Relaxed surfaces of Cs3Sn2Cl7 (I4/mmm)

Miller indices refer to the conventional cell with roughly a = 5.6 Å, c = 28.7 Å. A slab's termination, or an adsorbate's site, needn't be the most stable one. Unless it was free, the lattice is the bulk crystal's, which may come from another functional.

A (301) slab (42 Cl, 18 Cs and 12 Sn atoms), relaxed in r2SCAN+rVV10 with the first 26 atoms held:
72
Lattice="5.5183 0 0 -2.7592 42.1525 0 0 0 27.2172" pbc="T T F"
Cl 0 11.131 11.685
Cs 2.759 13.81 11.861
Cl 0 16.489 12.037
Cs 2.759 18.863 12.192
Cl 2.759 22.242 12.414
Sn 2.759 25.003 12.595
Cl 0 25.121 12.603
Cl 2.759 27.801 12.779
Cl 0 30.48 12.955
Sn 2.759 30.598 12.962
Cl 2.759 33.359 13.143
Cs 2.759 36.738 13.365
Cl 0 39.112 13.521
Cs 2.759 41.791 13.697
Cl 2.759 2.318 13.872
Cs 0 4.692 14.028
Cl 0 8.071 14.25
Sn 0 10.832 14.431
Cl 2.759 10.95 14.438
Cl 0 13.629 14.614
Cl 2.759 16.309 14.79
Sn 0 16.427 14.798
Cl 0 19.188 14.979
Cs 0 22.567 15.201
Cl 2.759 24.941 15.356
Cs 0 27.62 15.532
Cl 2.759 2.567 8.32
Cs 0 0.087 8.916
Cs 0 5.164 8.878
Sn 0 11.154 9.089
Cl 2.759 11.213 9.349
Sn 0 16.725 9.43
Cl 0 8.429 9.468
Cl 0 13.928 9.598
Cl 2.759 16.617 9.639
Cl 2.759 25.245 9.87
Cl 0 19.401 10.085
Cs 0 22.735 10.157
Cl 2.759 30.738 10.258
Cs 0 27.89 10.537
Cs 0 33.048 10.806
Cl 0 41.881 10.948
Sn 0 38.977 10.986
Cl 2.759 39.26 10.95
Sn 2.759 2.62 11.067
Cl 2.759 5.315 11.056
Cl 0 2.568 11.154
Cl 0 36.334 11.235
Cs 2.759 8.693 11.685
Cl 2.759 30.183 15.801
Cs 0 32.699 15.813
Cl 0 36.157 15.937
Cl 2.759 5.082 16.032
Cl 0 41.791 16.01
Cl 0 2.141 16.243
Cl 2.759 38.767 16.263
Sn 2.759 2.229 16.516
Cs 2.759 8.307 16.628
Sn 0 38.788 16.596
Cs 2.759 13.484 16.872
Cl 0 10.725 17.14
Cl 2.759 21.989 17.246
Cs 2.759 18.668 17.263
Cl 0 16.2 17.5
Cl 0 24.796 17.748
Cl 2.759 27.407 17.837
Sn 2.759 24.669 17.981
Cl 2.759 32.867 17.966
Cl 0 30.146 18.105
Sn 2.759 30.203 18.395
Cs 2.759 36.161 18.472
Cl 0 38.087 19.068

A (102) slab (56 Cl, 24 Cs and 16 Sn atoms), relaxed in r2SCAN+rVV10 with the first 38 atoms held:
96
Lattice="11.0367 0 0 0 30.1351 0 0 0 26.6499" pbc="T T F"
Cl 0 7.516 11.629
Cl 5.518 7.516 11.629
Sn 2.759 22.474 11.585
Sn 8.278 22.474 11.585
Cl 0 22.584 11.629
Cl 5.518 22.584 11.629
Cs 0 0.67 11.899
Cs 5.518 0.67 11.899
Cl 0 16.209 12.085
Cl 5.518 16.209 12.085
Cs 2.759 10.015 12.612
Cs 8.278 10.015 12.612
Cl 2.759 25.083 12.612
Cl 8.278 25.083 12.612
Cl 0 3.821 13.139
Cl 5.518 3.821 13.139
Cs 0 19.36 13.325
Cs 5.518 19.36 13.325
Cl 0 12.514 13.595
Cl 5.518 12.514 13.595
Cl 0 27.581 13.595
Cl 5.518 27.581 13.595
Sn 2.759 27.691 13.639
Sn 8.278 27.691 13.639
Sn 0 6.396 14.153
Sn 5.518 6.396 14.153
Cl 2.759 6.506 14.196
Cl 8.278 6.506 14.196
Cl 2.759 21.573 14.196
Cl 8.278 21.573 14.196
Cs 2.759 14.727 14.467
Cs 8.278 14.727 14.467
Cl 2.759 0.131 14.652
Cl 8.278 0.131 14.652
Cl 0 9.004 15.18
Cl 5.518 9.004 15.18
Cs 0 24.072 15.18
Cs 5.518 24.072 15.18
Cl 5.518 0.152 8.425
Sn 2.767 29.965 8.364
Sn 8.27 29.965 8.364
Cs 0 21.535 8.47
Cl 5.518 15.175 8.591
Cl 0 15.26 8.605
Cl 0 29.468 8.76
Sn 0 8.427 9.216
Sn 5.518 8.424 9.214
Cl 2.552 23.743 9.204
Cl 8.485 23.743 9.204
Cl 2.76 8.165 9.542
Cl 8.277 8.165 9.542
Cs 2.792 16.857 9.748
Cs 8.245 16.857 9.748
Cl 2.642 1.804 9.947
Cl 8.394 1.804 9.947
Cl 0 10.684 10.156
Cl 5.518 10.684 10.155
Cs 5.518 25.718 10.331
Cl 3.037 28.378 10.267
Cl 7.999 28.378 10.267
Cs 0 25.964 10.418
Cl 2.299 19.954 10.511
Cl 8.737 19.954 10.511
Sn 0 13.937 10.799
Sn 5.518 13.908 10.807
Cl 2.76 13.756 11.121
Cl 8.277 13.756 11.121
Cs 2.756 4.996 11.19
Cs 8.28 4.996 11.19
Cl 2.984 18.04 15.143
Cl 8.053 18.04 15.143
Cl 2.766 11.532 15.847
Cl 8.27 11.532 15.847
Cl 2.757 26.786 15.982
Cl 8.279 26.786 15.982
Sn 5.518 11.831 16.073
Sn 0 11.924 16.104
Cs 2.755 3.263 16.189
Cs 8.282 3.263 16.189
Cl 0 20.853 16.405
Cl 5.518 20.898 16.449
Cl 0 14.407 16.576
Cl 5.518 14.387 16.607
Cl 0 5.822 16.725
Cl 5.518 5.833 16.722
Sn 2.714 20.806 16.69
Sn 8.323 20.806 16.69
Cs 0 29.097 16.722
Cs 5.518 29.098 16.718
Cs 2.741 8.106 17.119
Cs 8.296 8.106 17.119
Cs 5.518 17.646 17.335
Cl 2.732 23.256 17.26
Cl 8.304 23.256 17.26
Cl 0 2.024 17.534
Cl 5.518 2.029 17.521

A (210) slab (63 Cl, 27 Cs and 18 Sn atoms), relaxed in r2SCAN+rVV10 with the first 36 atoms held:
108
Lattice="12.3394 0 0 0 28.0414 0 0 0 28.7194" pbc="T T F"
Cs 9.872 0 13.126
Cl 3.702 2.685 13.126
Cs 9.872 5.064 13.126
Cl 9.872 8.45 13.126
Sn 9.872 11.217 13.126
Cl 3.702 11.336 13.126
Cl 9.872 14.021 13.126
Cl 3.702 16.706 13.126
Sn 9.872 16.824 13.126
Cl 9.872 19.591 13.126
Cs 9.872 22.977 13.126
Cl 3.702 25.356 13.126
Cl 1.234 0 14.36
Cl 7.404 2.685 14.36
Sn 1.234 2.804 14.36
Cl 1.234 5.571 14.36
Cs 1.234 8.957 14.36
Cl 7.404 11.336 14.36
Cs 1.234 14.021 14.36
Cl 7.404 16.706 14.36
Cs 1.234 19.085 14.36
Cl 1.234 22.471 14.36
Sn 1.234 25.238 14.36
Cl 7.404 25.356 14.36
Cs 4.936 0 15.594
Cl 11.105 2.685 15.594
Cs 4.936 5.064 15.594
Cl 4.936 8.45 15.594
Sn 4.936 11.217 15.594
Cl 11.105 11.336 15.594
Cl 4.936 14.021 15.594
Cl 11.105 16.706 15.594
Sn 4.936 16.824 15.594
Cl 4.936 19.591 15.594
Cs 4.936 22.977 15.594
Cl 11.105 25.356 15.594
Cl 0.865 16.82 8.309
Cl 1.751 2.694 8.885
Cl 5.677 4.324 9.084
Sn 11.619 2.859 9.387
Cl 5.038 16.851 9.533
Sn 11.266 25.282 9.479
Cl 11.534 27.995 9.722
Cs 11.372 14.331 9.926
Cs 11.363 19.214 9.871
Cl 11.795 5.453 10.017
Cs 11.139 8.683 9.985
Cl 11.528 22.604 10.057
Sn 2.603 16.825 10.371
Cl 8.53 11.129 10.715
Sn 2.732 11.221 10.733
Cl 8.839 16.76 10.69
Cl 8.805 2.904 10.763
Cl 9.136 25.42 10.796
Cs 2.779 5.196 10.944
Cl 2.452 19.457 10.906
Cl 2.583 13.845 10.958
Cs 2.548 0.167 11.089
Cs 2.61 22.729 11.148
Sn 6.304 3.152 11.189
Cl 2.464 8.535 11.191
Cl 0.323 11.334 11.585
Cl 0.34 25.418 11.637
Cl 12.244 2.577 11.958
Cs 6.18 14.322 11.963
Cs 6.122 19.057 11.953
Sn 6.258 25.307 12.1
Cs 6.223 8.843 12.22
Cl 0.023 16.703 12.151
Cl 6.108 27.879 12.207
Cl 6.388 5.498 12.355
Cl 5.981 22.403 12.396
Cl 8.826 5.638 16.324
Cl 8.419 22.543 16.364
Cl 8.699 0.162 16.512
Cs 8.584 19.199 16.5
Sn 8.549 2.734 16.62
Cl 2.445 11.338 16.569
Cs 8.685 8.984 16.767
Cs 8.627 13.719 16.757
Cl 2.563 25.465 16.761
Cl 2.128 2.623 17.083
Cl 2.145 16.707 17.134
Cl 0.004 19.506 17.528
Sn 8.504 24.889 17.531
Cs 12.198 5.313 17.571
Cs 12.259 27.874 17.63
Cl 0.016 8.585 17.814
Cl 12.224 14.196 17.761
Cs 12.029 22.845 17.776
Cl 5.671 2.622 17.923
Cl 5.968 11.281 18.029
Sn 12.075 16.821 17.986
Cl 6.277 16.912 18.004
Cl 6.002 25.138 17.957
Sn 12.204 11.217 18.348
Cl 3.28 5.437 18.663
Cs 3.669 19.358 18.734
Cl 3.012 22.588 18.702
Cs 3.445 8.827 18.848
Cs 3.436 13.71 18.794
Cl 3.273 0.046 18.998
Sn 3.541 2.759 19.241
Cl 9.769 11.191 19.187
Sn 3.188 25.182 19.333
Cl 9.13 23.718 19.636
Cl 0.717 25.348 19.835
Cl 1.603 11.221 20.411

A (102) slab (28 Cl, 12 Cs and 8 Sn atoms), relaxed in r2SCAN+rVV10 with the first 19 atoms held:
48
Lattice="5.5183 0 0 0 30.1351 0 0 0 26.3793" pbc="T T F"
Sn 0 10.438 11.315
Cl 2.759 10.548 11.358
Cl 2.759 25.616 11.358
Cs 2.759 18.769 11.629
Cl 2.759 4.173 11.814
Cl 0 13.047 12.342
Cs 0 28.114 12.342
Cl 2.759 21.92 12.869
Cs 2.759 7.324 13.054
Cl 2.759 0.478 13.325
Cl 2.759 15.545 13.325
Sn 0 15.655 13.368
Cl 0 9.537 13.926
Sn 2.759 24.495 13.882
Cl 0 24.605 13.926
Cs 0 2.691 14.196
Cl 0 18.23 14.382
Cs 2.759 12.036 14.909
Cl 2.759 27.104 14.909
Sn 0 17.96 8.131
Cl 2.759 3.173 8.291
Cl 2.759 17.914 8.272
Sn 2.759 26.551 8.948
Cl 0 11.69 9.019
Cs 0 4.951 9.197
Cl 0 26.307 9.229
Cl 0 19.95 9.725
Cl 2.759 28.789 9.932
Cs 2.759 13.691 10.011
Cl 0 16.377 10.061
Sn 2.759 1.94 10.502
Cl 0 1.828 10.754
Cl 0 7.631 10.943
Cs 0 23.11 10.893
Cl 0 5.868 15.266
Cl 0 14.767 15.741
Cl 0 29.639 15.667
Sn 2.759 29.902 15.772
Cs 0 21.333 15.903
Cl 2.759 8.86 16.292
Cl 2.759 2.353 16.364
Sn 0 8.931 16.421
Cs 2.759 17.077 16.421
Cl 2.759 23.939 16.468
Cs 0 26.139 16.868
Cl 0 11.342 17.018
Cs 2.759 5.595 17.12
Cl 2.759 20.146 17.29

A (102) slab (56 Cl, 24 Cs and 16 Sn atoms), relaxed in r2SCAN+rVV10 with the first 40 atoms held:
96
Lattice="11.0367 0 0 0 30.1351 0 0 0 26.6499" pbc="T T F"
Cs 0 21.381 11.47
Cs 5.518 21.381 11.47
Cl 0 14.535 11.741
Cl 5.518 14.535 11.741
Cl 0 29.602 11.741
Cl 5.518 29.602 11.741
Sn 2.759 29.712 11.784
Sn 8.278 29.712 11.784
Sn 0 8.417 12.298
Sn 5.518 8.417 12.298
Cl 2.759 8.527 12.342
Cl 8.278 8.527 12.342
Cl 2.759 23.595 12.342
Cl 8.278 23.595 12.342
Cs 2.759 16.748 12.612
Cs 8.278 16.748 12.612
Cl 2.759 2.152 12.798
Cl 8.278 2.152 12.798
Cl 0 11.026 13.325
Cl 5.518 11.026 13.325
Cs 0 26.093 13.325
Cs 5.518 26.093 13.325
Cl 2.759 19.899 13.852
Cl 8.278 19.899 13.852
Cs 2.759 5.303 14.038
Cs 8.278 5.303 14.038
Cl 2.759 13.524 14.308
Cl 8.278 13.524 14.308
Cl 2.759 28.592 14.308
Cl 8.278 28.592 14.308
Sn 0 13.634 14.352
Sn 5.518 13.634 14.352
Cl 0 7.516 14.909
Cl 5.518 7.516 14.909
Sn 2.759 22.474 14.866
Sn 8.278 22.474 14.866
Cl 0 22.584 14.909
Cl 5.518 22.584 14.909
Cs 0 0.67 15.18
Cs 5.518 0.67 15.18
Cl 0 12.989 8.704
Cs 0 27.888 8.886
Cs 2.781 7.357 9.226
Cs 8.256 7.357 9.226
Cl 2.576 0.736 9.296
Cl 8.461 0.736 9.296
Sn 0 15.58 9.278
Sn 5.518 15.709 9.384
Cl 2.793 21.743 9.382
Cl 8.244 21.743 9.382
Cl 2.801 15.272 9.571
Cl 8.236 15.272 9.571
Cl 0 9.415 9.814
Cl 5.518 9.531 9.795
Sn 2.801 24.265 9.793
Sn 8.235 24.265 9.793
Cl 0 24.482 10.031
Cl 5.518 24.462 10.187
Cs 5.518 2.425 10.387
Cs 0 2.561 10.591
Cl 5.518 17.847 10.644
Cl 5.518 5.923 10.879
Cs 2.519 12.023 10.896
Cs 8.517 12.023 10.896
Cl 0 17.835 10.932
Cl 2.608 27.059 10.946
Cl 8.429 27.059 10.946
Cl 0 5.948 10.971
Cl 5.518 4.216 15.718
Cl 5.518 16.103 15.679
Cl 2.91 25.127 15.704
Cl 8.126 25.127 15.704
Cs 2.999 10.028 15.754
Cs 8.038 10.028 15.754
Cl 0 16.128 15.77
Cl 0 4.204 16.006
Cs 5.518 19.49 16.059
Cs 0 19.626 16.263
Cl 0 27.724 16.463
Cl 5.518 27.704 16.619
Cl 5.518 12.636 16.836
Cl 0 12.52 16.855
Sn 2.717 27.921 16.857
Sn 8.32 27.921 16.857
Cl 2.717 6.779 17.079
Cl 8.319 6.779 17.079
Cl 2.725 0.308 17.268
Cl 8.311 0.308 17.268
Sn 0 6.342 17.266
Sn 5.518 6.471 17.372
Cs 2.737 14.694 17.423
Cs 8.299 14.694 17.423
Cl 2.943 21.315 17.354
Cl 8.094 21.315 17.354
Cs 5.518 24.298 17.764
Cl 5.518 9.062 17.945

A (110) slab (35 Cl, 15 Cs and 10 Sn atoms), relaxed in r2SCAN+rVV10 with the first 16 atoms held:
60
Lattice="7.8041 0 0 -3.9021 14.0207 0 0 0 35.8903" pbc="T T F"
Cl 1.951 2.685 15.994
Cl 5.853 2.685 15.994
Cl -1.951 11.336 15.994
Cl 1.951 11.336 15.994
Cs 0 0 17.945
Cl 3.902 0 17.945
Sn 3.902 2.804 17.945
Cs 0 5.064 17.945
Cl 3.902 5.571 17.945
Cl 0 8.45 17.945
Cs 3.902 8.957 17.945
Sn 0 11.217 17.945
Cl 1.951 2.685 19.896
Cl 5.853 2.685 19.896
Cl -1.951 11.336 19.896
Cl 1.951 11.336 19.896
Cl 1.232 2.747 8.745
Cl -2.67 11.274 8.745
Sn 3.469 2.807 9.933
Sn -0.433 11.213 9.933
Cl 3.639 0 10.168
Cs 7.732 0 10.547
Cs -0.227 5.189 10.63
Cl 3.313 5.478 10.636
Cl -0.589 8.543 10.636
Cs 3.675 8.831 10.63
Cl 2.13 2.529 12.112
Cl -1.772 11.492 12.112
Cl 5.735 2.647 12.193
Cl 1.833 11.374 12.193
Cs 3.87 0 14.03
Sn -0.14 2.793 14.044
Sn 3.763 11.227 14.044
Cs 3.81 5.04 14.124
Cs -0.092 8.98 14.124
Cl 7.65 0 14.19
Cl -0.299 5.558 14.203
Cl 3.603 8.463 14.203
Cl 7.65 0 21.7
Cl -0.299 5.558 21.687
Cl 3.603 8.463 21.687
Sn -0.14 2.793 21.846
Cs 3.81 5.04 21.767
Cs -0.092 8.98 21.767
Sn 3.763 11.227 21.846
Cs 3.87 0 21.86
Cl 5.735 2.647 23.697
Cl 1.833 11.374 23.697
Cl 2.13 2.529 23.779
Cl -1.772 11.492 23.779
Cs 7.732 0 25.343
Cs -0.227 5.189 25.26
Cl 3.313 5.478 25.254
Cl -0.589 8.543 25.254
Cs 3.675 8.831 25.26
Cl 3.639 0 25.722
Sn 3.469 2.807 25.957
Sn -0.433 11.213 25.957
Cl 1.232 2.747 27.145
Cl -2.67 11.274 27.145
